Relaxed surfaces of Ga3Ni4Hg2 (I4/mmm)

Miller indices refer to the conventional cell with roughly a = 3.0 Å, c = 28.2 Å. A slab's termination, or an adsorbate's site, needn't be the most stable one. Unless it was free, the lattice is the bulk crystal's, which may come from another functional.

A (001) slab (3 Ga, 2 Hg and 4 Ni atoms), relaxed in RPBE:
9
Lattice="3.0215 0 0 0 3.0215 0 0 0 26.2348" pbc="T T F"
Hg 0 0 7.006
Ni 1.511 1.511 8.955
Ga 0 0 10.259
Ni 1.511 1.511 11.723
Ga 0 0 13.117
Ni 1.511 1.511 14.512
Ga 0 0 15.976
Ni 1.511 1.511 17.28
Hg 0 0 19.229

A (001) slab with H added as an adsorbate (12 Ga, 1 H, 8 Hg and 16 Ni atoms), relaxed in RPBE with the first 20 atoms held:
37
Lattice="6.043 0 0 0 6.043 0 0 0 26.2348" pbc="T T F"
Hg 0 0 5.756
Hg 3.021 0 5.756
Hg 0 3.021 5.756
Hg 3.021 3.021 5.756
Ni 1.511 1.511 7.705
Ni 4.532 1.511 7.705
Ni 1.511 4.532 7.705
Ni 4.532 4.532 7.705
Ga 0 0 9.009
Ga 3.021 0 9.009
Ga 0 3.021 9.009
Ga 3.021 3.021 9.009
Ni 1.511 1.511 10.473
Ni 4.532 1.511 10.473
Ni 1.511 4.532 10.473
Ni 4.532 4.532 10.473
Ga 0 0 11.867
Ga 3.021 0 11.867
Ga 0 3.021 11.867
Ga 3.021 3.021 11.867
Ni 1.528 1.528 13.269
Ni 4.515 1.528 13.269
Ni 1.528 4.515 13.269
Ni 4.515 4.515 13.269
Ga 0 0 14.675
Ga 3.021 0 14.699
Ga 0 3.021 14.699
Ga 3.021 3.021 14.795
Ni 1.45 1.45 16.017
Ni 4.593 1.45 16.017
Ni 1.45 4.593 16.017
Ni 4.593 4.593 16.017
Hg 3.021 0 17.853
Hg 0 3.021 17.853
Hg 3.021 3.021 17.945
Hg 0 0 18.178
H 0 0 19.877

A (001) slab with H added as an adsorbate (12 Ga, 1 H, 8 Hg and 16 Ni atoms), relaxed in RPBE with the first 20 atoms held:
37
Lattice="6.043 0 0 0 6.043 0 0 0 26.2348" pbc="T T F"
Hg 0 0 5.756
Hg 3.021 0 5.756
Hg 0 3.021 5.756
Hg 3.021 3.021 5.756
Ni 1.511 1.511 7.705
Ni 4.532 1.511 7.705
Ni 1.511 4.532 7.705
Ni 4.532 4.532 7.705
Ga 0 0 9.009
Ga 3.021 0 9.009
Ga 0 3.021 9.009
Ga 3.021 3.021 9.009
Ni 1.511 1.511 10.473
Ni 4.532 1.511 10.473
Ni 1.511 4.532 10.473
Ni 4.532 4.532 10.473
Ga 0 0 11.867
Ga 3.021 0 11.867
Ga 0 3.021 11.867
Ga 3.021 3.021 11.867
Ni 1.511 1.536 13.253
Ni 4.532 1.487 13.277
Ni 1.511 4.507 13.253
Ni 4.532 4.556 13.277
Ga 0.028 0 14.726
Ga 2.993 0 14.726
Ga 3.093 3.021 14.726
Ga 5.972 3.021 14.726
Ni 1.511 1.566 15.946
Ni 1.511 4.477 15.946
Ni 4.532 1.388 16.093
Ni 4.532 4.655 16.093
Hg 3.029 3.021 17.868
Hg 6.036 3.021 17.868
Hg 3.048 0 18.094
Hg 6.017 0 18.094
H 1.511 0 19.243
